Relaxed surfaces of Pd5In2Li2 (P4/mmm)

Miller indices refer to the conventional cell with roughly a = 8.8 Å, c = 3.6 Å. A slab's termination, or an adsorbate's site, needn't be the most stable one. Unless it was free, the lattice is the bulk crystal's, which may come from another functional.

A (301) slab (20 In, 20 Li and 50 Pd atoms), relaxed in r2SCAN:
90
Lattice="8.7627 0 0 0 14.0083 0 0 0 23.5723" pbc="T T F"
In 0 1.055 7.076
In 2.772 5.667 7.07
In 5.991 5.667 7.07
Li 2.94 10.432 7.077
Li 5.823 10.432 7.077
Li 2.977 1.066 7.213
Li 5.786 1.066 7.213
Pd 0 5.664 7.205
Pd 1.449 8.053 7.235
Pd 7.313 8.053 7.235
In 0 10.402 7.179
Pd 1.507 3.296 7.348
Pd 7.256 3.296 7.348
Pd 4.381 7.91 7.301
Pd 1.493 12.796 7.414
Pd 7.269 12.796 7.414
Pd 4.381 3.496 7.471
Pd 4.381 12.697 7.502
Pd 1.522 10.872 9.448
Pd 7.24 10.872 9.448
Pd 1.518 1.488 9.504
Pd 4.381 1.502 9.475
Pd 7.245 1.488 9.504
In 0 3.886 9.467
Pd 1.514 6.137 9.523
Pd 7.249 6.137 9.523
Pd 0 8.539 9.494
In 2.847 8.497 9.481
In 5.916 8.497 9.481
Pd 4.381 10.822 9.455
Li 2.997 13.266 9.529
Li 5.766 13.266 9.529
Li 2.985 3.802 9.576
Li 5.778 3.802 9.576
Pd 4.381 6.104 9.553
In 0 13.158 9.631
Li 3.002 2.083 11.749
Li 5.761 2.083 11.749
In 0 6.737 11.716
Pd 1.511 4.365 11.786
Pd 4.381 4.365 11.786
Pd 7.252 4.365 11.786
Li 3.002 6.647 11.823
Li 5.761 6.647 11.823
Pd 1.526 8.987 11.79
Pd 4.381 8.996 11.782
Pd 7.237 8.987 11.79
Pd 0 11.369 11.786
In 2.856 11.369 11.786
In 5.906 11.369 11.786
Pd 4.381 13.742 11.79
Pd 1.526 13.752 11.782
Pd 7.237 13.752 11.782
In 0 1.993 11.856
In 0 9.58 13.941
Pd 1.514 2.593 14.05
Pd 4.381 2.626 14.02
Pd 7.249 2.593 14.05
Li 2.985 4.928 13.996
Li 5.778 4.928 13.996
Li 2.997 9.472 14.043
Li 5.766 9.472 14.043
Pd 0 0.191 14.078
In 2.847 0.233 14.092
In 5.916 0.233 14.092
In 0 4.844 14.106
Pd 1.518 7.242 14.068
Pd 4.381 7.228 14.098
Pd 7.245 7.242 14.068
Pd 1.522 11.866 14.124
Pd 4.381 11.916 14.117
Pd 7.24 11.866 14.124
Pd 4.381 5.234 16.101
Pd 4.381 10.041 16.07
Pd 1.507 5.434 16.225
Pd 7.256 5.434 16.225
Pd 1.493 9.943 16.159
Pd 7.269 9.943 16.159
Pd 1.449 0.677 16.338
Pd 7.313 0.677 16.338
Pd 4.381 0.82 16.271
Pd 0 3.066 16.367
Li 2.977 7.664 16.359
Li 5.786 7.664 16.359
In 0 12.336 16.393
In 2.772 3.063 16.503
In 5.991 3.063 16.503
In 0 7.675 16.496
Li 2.94 12.306 16.495
Li 5.823 12.306 16.495

A (110) slab (8 In, 8 Li and 20 Pd atoms), relaxed in r2SCAN:
36
Lattice="3.6431 0 0 0 12.3924 0 0 0 24.8379" pbc="T T F"
In 0 2.07 7.232
Li 0 6.196 7.214
In 0 10.323 7.232
Pd 1.822 0 7.28
Pd 1.822 4.104 7.49
Pd 1.822 8.288 7.49
Pd 0 0 9.309
Pd 1.822 2.1 9.347
Li 0 4.253 9.349
Pd 1.822 6.196 9.297
Li 0 8.139 9.349
Pd 1.822 10.293 9.347
Pd 1.822 4.164 11.337
Li 0 6.196 11.275
Pd 1.822 8.228 11.337
In 0 2.014 11.355
In 0 10.378 11.355
Pd 1.822 0 11.461
Pd 1.822 6.196 13.377
Pd 1.822 2.032 13.5
In 0 4.182 13.483
In 0 8.21 13.483
Pd 1.822 10.36 13.5
Li 0 0 13.563
Pd 1.822 0 15.54
Li 0 1.943 15.489
Pd 1.822 4.097 15.491
Pd 0 6.196 15.529
Pd 1.822 8.296 15.491
Li 0 10.449 15.489
Pd 1.822 2.092 17.348
Pd 1.822 10.3 17.348
Li 0 0 17.624
In 0 4.126 17.606
Pd 1.822 6.196 17.557
In 0 8.266 17.606

A (201) slab (16 In, 16 Li and 40 Pd atoms), relaxed in r2SCAN with the first 30 atoms held:
72
Lattice="8.7627 0 0 0 11.3962 0 0 0 25.095" pbc="T T F"
Pd 0 4.658 10.407
In 2.848 4.658 10.407
In 5.915 4.658 10.407
Pd 1.521 6.992 10.835
Pd 4.381 6.983 10.843
Pd 7.242 6.992 10.835
Li 2.996 9.291 11.293
Li 5.767 9.291 11.293
In 0 9.177 11.388
Pd 1.509 0.125 11.808
Pd 4.381 0.125 11.808
Pd 7.254 0.125 11.808
In 0 2.469 12.228
Li 2.996 2.355 12.323
Li 5.767 2.355 12.323
Pd 1.521 4.654 12.78
Pd 4.381 4.663 12.772
Pd 7.242 4.654 12.78
Pd 0 6.988 13.208
In 2.848 6.988 13.208
In 5.915 6.988 13.208
Pd 1.521 9.322 13.637
Pd 4.381 9.312 13.645
Pd 7.242 9.322 13.637
Li 2.996 0.224 14.094
Li 5.767 0.224 14.094
In 0 0.11 14.189
Pd 1.509 2.454 14.609
Pd 4.381 2.454 14.609
Pd 7.254 2.454 14.609
Pd 1.589 11.322 7.334
Pd 7.174 11.322 7.334
Pd 4.381 0.144 7.465
In 2.78 2.308 7.489
In 5.983 2.308 7.489
Pd 0 2.227 7.576
Pd 1.45 4.596 8.106
Pd 7.313 4.596 8.106
Pd 4.381 4.481 8.155
Li 2.95 7.02 8.403
Li 5.813 7.02 8.403
In 0 6.908 8.508
Pd 1.501 9.192 9.086
Pd 4.381 9.205 9.083
Pd 7.262 9.192 9.086
In 0 0.124 9.428
Li 2.98 0.04 9.573
Li 5.783 0.04 9.573
Pd 1.513 2.324 9.971
Pd 4.381 2.297 10.007
Pd 7.25 2.324 9.971
Li 2.987 4.659 15.019
Li 5.776 4.659 15.019
In 0 4.786 14.968
Pd 1.533 7.006 15.58
Pd 7.23 7.006 15.58
Pd 4.381 7.081 15.617
In 2.814 9.327 16.104
In 5.949 9.327 16.104
Pd 4.381 0.141 16.219
Pd 0 9.249 16.159
Pd 1.502 0.243 16.376
Pd 7.26 0.243 16.376
Li 2.985 2.369 16.939
Li 5.778 2.369 16.939
In 0 2.351 17.105
Pd 4.381 4.702 17.072
Pd 1.528 4.584 17.158
Pd 7.235 4.584 17.158
Li 2.924 6.688 17.833
Li 5.839 6.688 17.833
In 0 6.813 17.789

A (100) slab (16 In, 16 Li and 40 Pd atoms), relaxed in r2SCAN:
72
Lattice="7.2861 0 0 0 8.7627 0 0 0 31.8655" pbc="T T F"
Pd 1.822 1.549 7.346
Pd 1.822 7.214 7.346
Pd 1.822 4.381 7.483
Li 3.736 2.981 8.535
Li 7.193 2.981 8.535
Li 3.736 5.782 8.535
Li 7.193 5.782 8.535
In 0 0 8.609
In 3.643 0 8.609
Pd 1.822 1.523 10.048
Pd 5.465 1.47 9.978
Pd 1.822 7.239 10.048
Pd 5.465 7.292 9.978
Pd 1.822 4.381 10.121
Pd 5.465 4.381 10.141
Pd 3.645 0 11.532
Pd 7.285 0 11.532
In 3.657 2.836 11.559
In 7.272 2.836 11.559
In 3.657 5.927 11.559
In 7.272 5.927 11.559
Pd 1.822 4.381 13.045
Pd 1.822 1.509 13.055
Pd 5.465 1.504 13.08
Pd 5.465 4.381 13.113
Pd 1.822 7.254 13.055
Pd 5.465 7.259 13.08
In 0.008 0 14.409
In 3.635 0 14.409
Li 0.007 2.997 14.546
Li 3.636 2.997 14.546
Li 0.007 5.766 14.546
Li 3.636 5.766 14.546
Pd 1.822 1.516 15.926
Pd 5.465 1.516 15.94
Pd 1.822 4.381 15.911
Pd 1.822 7.247 15.926
Pd 5.465 7.247 15.94
Pd 5.465 4.381 15.955
Li 3.65 2.997 17.319
Li 7.279 2.997 17.319
Li 3.65 5.766 17.319
Li 7.279 5.766 17.319
In 3.651 0 17.456
In 7.278 0 17.456
Pd 1.822 1.504 18.785
Pd 5.465 1.509 18.81
Pd 1.822 4.381 18.752
Pd 5.465 4.381 18.821
Pd 1.822 7.259 18.785
Pd 5.465 7.254 18.81
Pd 0.002 0 20.333
Pd 3.641 0 20.333
In 0.014 2.836 20.307
In 3.629 2.836 20.307
In 0.014 5.927 20.307
In 3.629 5.927 20.307
Pd 1.822 4.381 21.725
Pd 5.465 4.381 21.745
Pd 5.465 1.523 21.818
Pd 5.465 7.239 21.818
Pd 1.822 1.47 21.888
Pd 1.822 7.292 21.888
In 0 0 23.257
In 3.643 0 23.257
Li 0.093 2.981 23.33
Li 3.55 2.981 23.33
Li 0.093 5.782 23.33
Li 3.55 5.782 23.33
Pd 5.465 4.381 24.383
Pd 5.465 1.549 24.519
Pd 5.465 7.214 24.519
